Relaxed structures: amorphous Zn28Hf14Te58 oxide

A learned potential made each cell by melting and quenching, and DFT then relaxed it at 0 K.

A cell of the glass, with its volume free (Hf5O62Te21Zn10), relaxed in r2SCAN+rVV10:
98
Lattice="11.2715 0 0 0 11.2715 0 0 0 11.2715" pbc="T T T"
O 10.63 1.02 0.131
O 2.096 0.788 0.189
O 6.781 1.346 0.241
Te 0.893 2.224 0.17
O 2.954 9.072 0.478
Zn 5.368 2.712 0.558
Te 6.378 10.846 0.712
O 9.228 9.771 0.873
O 9.857 4.121 1.01
O 1.434 5.654 1.004
Zn 9.798 6.076 1.005
Te 6.5 6.816 0.952
O 4.647 0.161 1.128
Hf 2.837 10.671 1.575
O 5.839 8.4 1.709
Te 2.982 5.075 1.849
O 8.144 6.745 1.903
Hf 10.268 11.206 1.908
O 0.724 10.01 2.06
O 10.623 7.36 2.32
O 0.49 1.508 2.372
O 9.114 1.663 2.4
O 2.289 3.367 2.392
O 5.207 3.034 2.469
Te 1.092 8.058 2.48
Zn 9.008 8.431 2.598
O 6.921 11.05 2.611
Te 9.692 3.408 2.746
O 8.005 4.111 3.109
O 3.44 9.613 3.221
O 2.805 0.708 3.421
Zn 4.949 8.34 3.447
O 2.63 6.047 3.457
O 9.435 10.286 3.476
O 5.526 6.254 3.633
Te 6.441 2.378 3.658
Te 1.603 2.082 3.808
O 7.752 8.485 4.157
O 0.761 8.311 4.288
Te 7.538 10.337 4.337
O 5.231 1.367 4.745
Te 6.955 5.68 4.73
O 5.63 9.814 4.689
O 0.265 0.761 4.825
O 6.258 3.892 4.954
Hf 3.76 10.815 4.981
Zn 3.892 5.788 5.055
Zn 0.196 9.966 5.207
O 3.425 3.866 5.424
Te 0.989 4.884 5.397
O 10.673 5.935 5.441
O 4.025 7.897 5.446
O 2.144 10.042 5.761
Zn 2.015 8.066 5.932
O 3.2 1.214 6.238
O 9.762 10.671 6.157
O 2.133 6.105 6.252
O 5.777 6.112 6.25
Te 10.387 1.156 6.352
Te 4.399 2.654 6.514
O 0.537 3.584 6.68
Te 9.976 7.23 6.798
Te 5.319 8.168 6.798
O 0.256 8.479 6.876
O 8.52 5.599 7.015
O 4.6 10.211 7.01
O 0.354 0.62 7.643
O 10.978 6.154 8.061
Te 7.487 11.138 8.073
O 3.476 2.987 8.194
Zn 1.553 3.159 8.233
O 4.257 7.529 8.165
Zn 0.688 9.859 8.163
O 8.839 1.165 8.356
O 5.966 0.845 8.55
O 7.175 3.85 8.593
Te 7.6 5.95 8.615
O 8.771 7.638 8.569
Te 3.972 11.073 8.646
O 2.494 9.807 8.786
O 2.159 4.919 9.184
Zn 10.501 0.652 9.432
O 10.519 9.957 9.444
Te 4.022 4.779 9.525
O 0.493 2.322 9.582
O 1.491 7.575 9.641
O 7.744 10.248 9.679
O 4.833 9.826 9.769
O 8.855 5.178 9.929
Te 0.424 6.081 9.862
Hf 3.359 8.255 10.002
Te 8.072 3.377 10.203
Hf 9.162 8.845 10.314
O 3.989 6.412 10.643
O 10.405 7.266 10.837
O 7.347 7.65 10.769
O 3.825 3.572 10.965
O 6.734 4.09 11.264

A cell of the glass, with its volume free (Hf5O62Te21Zn10), relaxed in r2SCAN+rVV10:
98
Lattice="11.2191 0 0 0 11.2191 0 0 0 11.2191" pbc="T T T"
Zn 0.132 0.579 0.004
O 7.581 5.563 0.231
Te 0.54 5.542 0.434
O 10.235 9.849 0.442
O 1.929 1.742 0.489
Te 6.403 0.393 0.806
Zn 3.258 6.835 0.809
O 5.941 3.245 0.937
Te 6.613 7.066 0.874
O 4.188 8.46 1.182
Zn 4.706 4.585 1.299
O 7.99 10.958 1.546
O 10.572 1.262 1.596
O 3.699 11.199 1.638
O 8.36 3.054 1.675
Te 10.267 3.085 1.943
O 3.02 5.18 1.871
O 8.052 7.86 1.891
O 1.649 9.154 1.906
Te 2.74 1.877 2.192
O 5.843 6.038 2.336
Hf 9.178 9.506 2.286
Te 3.633 9.559 2.576
O 1.367 3.175 2.742
O 10.552 7.83 2.686
O 5.728 9.733 3.192
O 10.761 10.239 3.252
O 10.868 5.163 3.376
O 1.841 7.002 3.423
O 1.747 0.677 3.45
Te 0.829 8.667 3.612
O 9.969 2.594 3.722
Hf 1.838 5.046 3.653
Zn 10.911 0.828 3.779
Te 9.622 6.348 4.086
Zn 5.176 5.677 4.249
Te 6.608 8.396 4.24
O 8.341 9.553 4.176
Te 7.924 1.598 4.359
O 3.605 4.64 4.665
O 4.195 0.896 4.751
O 4.757 7.558 4.801
O 7.457 3.276 4.956
O 9.453 0.783 5.237
O 10.819 7.325 5.171
Te 2.506 0.498 5.378
O 1.212 4.857 5.618
O 2.054 2.27 5.694
O 6.544 5.748 5.657
O 3.81 9.752 5.691
O 7.08 0.6 5.819
O 9.28 5.212 5.757
Zn 5.387 10.898 5.908
O 6.654 9.188 5.959
O 10.686 10.028 6.315
Hf 8.606 10.34 6.353
Hf 2.822 3.984 6.49
Te 3.614 8.046 6.477
Te 7.638 4.634 6.666
Zn 10.911 4.649 6.811
O 9.048 8.293 7.023
Te 10.953 8.298 7.143
O 4.458 3.081 7.439
O 9.833 3.181 7.564
Zn 6.945 7.854 7.649
O 4.593 0.181 7.721
O 4.977 7.891 7.739
Te 10.703 1.529 7.78
O 3.072 5.628 7.807
O 9.173 0.435 7.984
O 1.513 3.486 8.048
O 7.75 6.054 8.038
O 2.53 9.275 7.97
O 10.878 6.19 8.114
O 7.299 9.942 8.107
O 2.168 0.814 8.538
Te 5.489 1.9 8.53
Zn 1.369 5.511 8.822
O 10.564 8.928 9.117
Te 3.298 10.621 9.062
Te 4.672 5.231 9.16
Zn 9.22 6.516 9.268
O 6.058 3.7 9.485
O 11.158 1.733 9.645
Hf 2.105 2.56 9.719
Te 8.107 9.915 9.782
O 4.22 1.624 9.899
O 7.893 8.048 9.881
O 3.398 4.125 9.998
O 0.71 4.137 10.446
O 1.325 10.409 10.457
O 1.842 6.538 10.642
O 7.283 1.451 10.728
O 6.32 10.194 10.729
Te 0.356 8.845 10.781
O 4.803 6.044 10.927
O 10.252 6.366 10.933
Te 7.491 3.534 11.126

A cell of the glass, with its volume free (Hf5O62Te21Zn10), relaxed in r2SCAN+rVV10:
98
Lattice="11.3408 0 0 0 11.3408 0 0 0 11.3408" pbc="T T T"
Te 7.066 9.258 0.1
Te 3.099 9.963 0.084
Zn 4.933 1.273 0.295
O 4.335 3.256 0.427
O 3.218 8.119 0.404
O 10.014 9.081 0.732
Te 2.647 3.29 1.16
O 4.507 10.559 1.211
O 1.623 10.323 1.313
O 11.206 4.751 1.385
O 6.436 1.171 1.51
O 2.93 1.372 1.518
Te 9.548 7.272 1.48
O 0.283 1.572 1.566
O 8.654 2.723 1.82
Zn 10.487 3.154 2.327
Te 1.487 0.482 2.55
O 6.505 6.443 2.5
Te 1.46 6.963 2.637
O 11.022 7.621 2.668
O 8.488 8.523 2.721
Te 5.4 4.905 2.87
O 3.727 5.776 3.195
Zn 4.555 10.669 3.165
Te 6.928 1.789 3.269
O 0.129 11 3.512
O 8.898 5.964 3.684
Te 9.111 10.09 3.739
O 1.691 2.008 3.773
O 0.98 5.609 3.85
O 2.655 10.944 3.784
O 4.892 8.947 3.92
O 1.837 8.256 3.962
O 5.514 0.64 4.226
O 10.34 3.456 4.181
Te 7.362 6.788 4.347
O 3.92 3.439 4.464
Zn 10.447 5.297 4.626
Zn 2.574 4.878 4.697
O 6.137 5.228 4.653
O 10.359 9.224 4.848
O 7.783 9.887 5.012
Te 3.967 7.926 5.132
Hf 0.99 9.828 5.087
Zn 0.025 2.285 5.2
Te 3.019 2.023 5.294
Zn 6.619 11.229 5.745
O 1.709 3.24 5.943
O 0.877 0.485 5.972
O 2.942 9.245 6.12
O 7.117 1.749 6.241
O 8.021 6.01 6.234
O 2.362 5.952 6.351
O 5.408 7.941 6.38
O 9.968 1.674 6.472
O 10.76 6.009 6.499
O 0.527 9.217 6.954
Te 8.483 2.651 7.106
O 4.001 2.916 7.496
Te 0.976 5.481 7.513
Te 8.918 6.981 7.546
Te 4.618 4.688 7.618
O 6.41 10.45 7.575
Te 0.168 0.428 7.791
Hf 2.095 9.008 8.139
Hf 5.574 8.715 8.207
O 1.85 11.051 8.297
Te 4.488 0.553 8.542
O 7.135 7.392 8.484
O 0.667 2.068 8.609
O 1.171 6.99 8.599
O 8.432 1.698 8.723
O 6.16 4.499 8.679
O 3.756 7.659 8.65
O 3.997 10.044 8.663
Zn 7.524 0.051 8.93
O 8.99 5.672 8.875
O 3.298 4.855 9.015
Zn 2.466 2.815 9.099
O 5.838 0.591 9.886
O 3.437 1.293 9.917
Hf 7.08 5.859 10.004
O 1.215 9.077 10.113
O 8.192 10.056 10.158
Hf 3.452 6.61 10.329
O 5.653 8.943 10.302
Te 10.645 9.322 10.25
O 10.822 11.165 10.399
O 5.261 6.134 10.735
Zn 0.125 1.585 10.836
O 10.06 2.931 10.849
O 1.581 3.019 10.929
Te 0.163 5.099 10.92
O 7.833 4.474 11.205
O 10.866 6.891 11.197
O 7.82 7.509 11.194
Te 8.276 2.635 11.329
O 1.998 5.582 11.339

A cell of the glass, with its volume free (Hf5O62Te21Zn10), relaxed in r2SCAN+rVV10:
98
Lattice="11.2512 0 0 0 11.2512 0 0 0 11.2512" pbc="T T T"
O 1.798 1.077 0.024
O 5.799 7.01 0.01
Te 1.212 5.537 0.1
O 8.311 5.674 0.311
O 4.605 4.751 0.382
O 10.902 4.66 0.695
Te 4.83 2.929 0.825
O 3.721 8.557 0.935
O 10.494 1.98 1.037
Te 3.079 10.313 0.99
O 4.765 11.145 0.961
Te 6.612 9.834 1.146
O 8.211 8.594 1.272
Te 1.211 2.175 1.42
Te 10.394 8.505 1.711
Zn 7.156 5.183 1.837
O 1.847 5.684 1.878
O 3.436 2.628 2.03
O 6.204 3.401 2.037
Te 4.581 7.158 2.144
O 1.109 8.68 2.241
O 7.279 11.179 2.194
O 5.719 8.829 2.532
Te 8.327 2.368 2.602
Zn 10.46 4.973 2.573
O 1.026 0.771 2.658
O 8.632 4.242 2.921
O 10.399 6.947 2.862
O 6.149 6.29 3.034
O 10.235 9.792 3.041
Zn 1.243 7.046 3.297
Hf 1.066 10.241 3.723
O 9.644 1.756 3.801
O 3.778 7.793 3.775
O 0.252 3.924 3.987
O 7.161 1.899 4.115
O 3.105 10.896 4.074
Zn 5.168 9.221 4.538
Te 7.66 0.035 4.567
Zn 0.163 1.673 4.639
Te 3.903 1.246 4.675
Te 1.996 4.253 4.675
O 2.104 2.231 4.77
Te 5.564 4.801 4.937
O 5.801 11.045 4.861
O 1.423 6.205 5.046
O 7.013 8.496 5.068
O 1.625 8.81 5.06
O 0.141 11.072 5.227
Te 8.276 7.235 5.5
O 7.26 5.563 5.556
O 4.42 6.014 5.766
Hf 3.064 7.579 5.81
Te 9.206 3.613 5.907
O 8.182 0.438 6.334
O 4.325 9.007 6.329
O 10.551 2.349 6.412
O 5.589 3.618 6.365
O 10.018 5.232 6.404
O 3.787 1.047 6.493
O 1.635 4.227 6.55
Zn 0.729 9.836 6.616
O 10.911 8.105 7.005
Hf 0.492 5.982 7.281
Zn 3.832 10.621 7.336
O 8.019 7.415 7.373
O 8.456 3.078 7.587
O 2.183 7.063 7.554
Hf 9.509 1.051 7.717
Zn 6.538 3.563 7.994
Te 6.527 8.779 8.023
O 2.108 10.101 8.005
O 10.75 10.777 8.078
O 1.553 1.7 8.637
O 5.184 7.583 8.577
Te 2.205 3.423 8.726
O 5.332 10.58 8.716
O 0.691 4.534 8.752
Te 10.273 8.4 8.796
O 7.935 0.5 8.948
O 5.511 2.165 8.882
O 10.6 6.543 8.989
Zn 2.495 8.325 9.156
O 7.139 4.889 9.293
O 10.268 1.705 9.558
O 7.47 8.779 9.635
Hf 1.061 11.114 9.553
Te 6.217 0.683 9.712
O 0.624 8.835 9.681
Te 4.871 6.016 9.934
Te 8.781 4.433 10.144
O 3.166 6.747 10.201
O 2.743 10.148 10.385
O 2.09 3.833 10.767
O 8.123 2.883 10.963
Zn 7.7 7.418 10.985
O 10.77 10.766 10.956
Te 9.488 0.914 11.077

A cell of the glass, with its volume free (Hf5O63Te21Zn11), relaxed in r2SCAN+rVV10:
100
Lattice="11.5038 0 0 0 11.5038 0 0 0 11.5038" pbc="T T T"
Te 3.861 10.938 0.026
O 0.289 11.076 0.114
O 9.187 5.031 0.177
O 10.625 2.491 0.313
O 1.932 5.997 0.28
Hf 7.278 9.951 0.438
Te 5.326 3.275 0.582
O 6.441 4.806 0.629
O 2.593 8.763 0.798
O 5.36 10.205 0.89
Zn 5.203 6.299 0.991
Te 9.631 7.257 1.216
O 11.095 8.496 1.308
O 3.244 0.211 1.639
Zn 1.306 0.545 1.583
Te 2.149 4.641 1.607
O 4.11 4.686 1.58
O 11.281 4.669 1.631
O 8.257 8.529 1.663
O 8.315 2.357 2.025
O 7.899 11.045 2.196
Zn 10.235 2.886 2.338
Te 1.955 8.537 2.544
O 5.116 7.282 2.598
O 5.731 1.182 2.723
O 0.832 10.295 2.751
O 0.361 1.63 2.859
O 2.211 5.922 2.962
Te 7.514 1.171 3.211
Zn 4.244 11.477 3.314
O 3.323 9.474 3.418
Zn 8.185 9.564 3.547
O 2.381 3.362 3.814
O 9.981 8.971 3.943
O 9.902 3.661 4.27
Te 5.87 7.005 4.258
O 6.541 8.927 4.328
Te 11.272 10.22 4.365
O 2.671 0.698 4.523
Te 1.315 2.02 4.511
Zn 3.078 5.074 4.496
Te 9.708 5.5 4.46
O 5 5.076 4.696
O 11.43 5.907 4.921
O 0.97 9.025 5.116
O 4.909 10.954 5.153
O 4.449 7.652 5.346
O 7.902 10.886 5.315
Zn 3.252 9.32 5.376
O 4.929 2.391 5.563
Te 5.939 3.839 6.133
Zn 0.674 7.218 6.118
Te 6.395 10.116 6.076
O 2.349 5.72 6.184
O 8.714 5.806 6.166
Hf 3.979 0.91 6.602
O 2.183 1.898 6.809
O 2.313 8.088 6.958
O 3.099 10.558 6.974
O 10.614 7.68 7.247
O 5.955 0.164 7.336
O 4.642 4.601 7.329
Te 3.55 6.604 7.326
Te 1.064 3.361 7.468
O 10.663 4.403 7.46
O 11.127 1.953 7.594
Te 9.422 2.922 7.741
O 6.583 2.984 7.903
Te 9.33 6.542 7.922
O 7.891 7.778 8.082
Te 1.87 9.767 8.243
O 4.288 1.685 8.437
O 8.481 1.015 8.79
O 2.595 6.156 8.917
Te 8.695 10.647 9.039
Hf 6.175 1.237 9.142
Zn 5.371 4.18 9.101
O 10.652 10.499 9.119
O 1.886 0.008 9.326
O 1.415 3.075 9.274
O 3.289 9.046 9.28
O 6.664 5.695 9.44
Te 6.136 7.515 9.448
O 9.293 3.51 9.507
Zn 3.144 2.246 9.931
O 0.908 8.378 9.978
O 6.86 10.961 10.086
Te 0.431 0.953 10.24
O 6.579 2.772 10.527
Hf 2.606 7.4 10.537
O 4.188 3.801 10.607
Zn 7.77 4.358 10.605
O 4.755 0.955 10.838
O 4.653 7.101 10.782
O 9.745 7.608 10.87
O 7.061 8.18 10.915
Hf 10.974 9.32 10.889
O 9.058 10.329 10.949
Te 10.858 4.266 11.272
O 1.819 1.631 11.35

A cell of the glass, with its volume free (Hf5O62Te21Zn10), relaxed in r2SCAN+rVV10:
98
Lattice="11.364 0 0 0 11.364 0 0 0 11.364" pbc="T T T"
Zn 10.077 6.445 0.091
O 7.167 2.373 0.331
O 1.712 4.432 0.293
O 7.761 10.988 0.457
O 9.413 8.593 0.739
Zn 1.591 7.524 1.043
Te 1.51 10.845 1.025
O 6.501 6.404 1.086
Zn 7.242 8.283 1.134
Te 8.418 1.129 1.301
O 3.432 8.062 1.432
O 10.907 3.648 1.538
Zn 4.566 6.413 1.466
O 4.096 4.552 1.578
O 9.009 5.811 1.619
O 11.322 6.816 1.658
O 0.711 9.353 1.849
Te 2.545 3.651 1.909
O 0.551 0.836 1.979
O 3.041 10.68 2.118
Te 7.386 5.044 2.221
Te 5.182 0.657 2.287
O 6.066 9.314 2.421
O 7.092 1.032 2.707
Hf 10.342 8.531 2.75
O 9.787 10.691 2.812
Hf 10.667 5.152 2.89
O 8.282 8.432 3.036
O 4.585 2.215 3.071
O 1.58 4.911 3.054
Hf 4.102 8.982 3.131
O 4.364 6.882 3.466
O 8.872 4.36 3.622
O 9.691 1.883 3.665
O 6.967 6.146 3.677
Te 10.928 0.524 3.759
O 4.872 11.015 3.844
O 10.26 6.896 3.973
Te 7.199 9.627 4.068
O 2.053 2.51 4.286
O 2.576 8.859 4.388
O 3.903 4.388 4.577
O 11.13 4.159 4.701
O 10.963 9.391 4.733
Zn 8.462 6.663 4.819
Zn 4.049 2.294 4.907
Te 4.992 5.867 4.941
O 5.713 8.726 4.92
Te 1.638 4.146 5.099
Hf 9.214 3.252 5.383
O 8.482 8.596 5.635
Te 2.03 10.129 5.674
O 7.582 2.433 5.824
O 10.482 1.486 6.035
O 3.855 6.936 6.109
O 8.409 5.249 6.187
Te 10.346 8.512 6.332
O 3.702 10.046 6.532
O 4.349 2.258 6.758
O 1.433 2.87 6.861
O 6.556 7.135 6.863
Hf 5.018 8.522 6.94
O 1.252 8.87 6.891
Zn 6.212 2.531 7.068
O 0.88 5.834 7.093
O 10.192 3.644 7.378
O 1.318 0.213 7.468
Te 0.098 1.705 7.614
Zn 2.555 6.549 7.564
O 10.229 9.796 7.696
Te 7.506 5.876 7.848
O 6.298 4.404 7.897
Zn 3.051 3.129 7.981
Te 10.939 5.176 8.29
O 5.832 9.743 8.266
O 3.583 4.971 8.402
O 3.682 7.876 8.45
Zn 0.879 9.97 8.637
Te 3.853 0.312 8.806
O 6.804 1.754 8.877
O 0.853 4.108 9.204
O 6.105 6.461 9.334
O 3.064 1.848 9.522
O 2.7 10.339 9.535
Te 4.926 5.072 9.737
O 10.205 7.497 9.818
Te 6.754 10.496 9.815
Te 7.898 2.825 9.935
O 9.342 1.723 10.284
Te 3.65 8.35 10.312
Te 9.668 9.226 10.289
O 11.296 10.138 10.397
O 5.065 11.304 10.36
O 1.834 8.001 10.512
O 10.174 4.66 10.576
O 6.598 8.896 10.743
O 3.943 6.381 10.776
Te 0.137 3.392 11.092
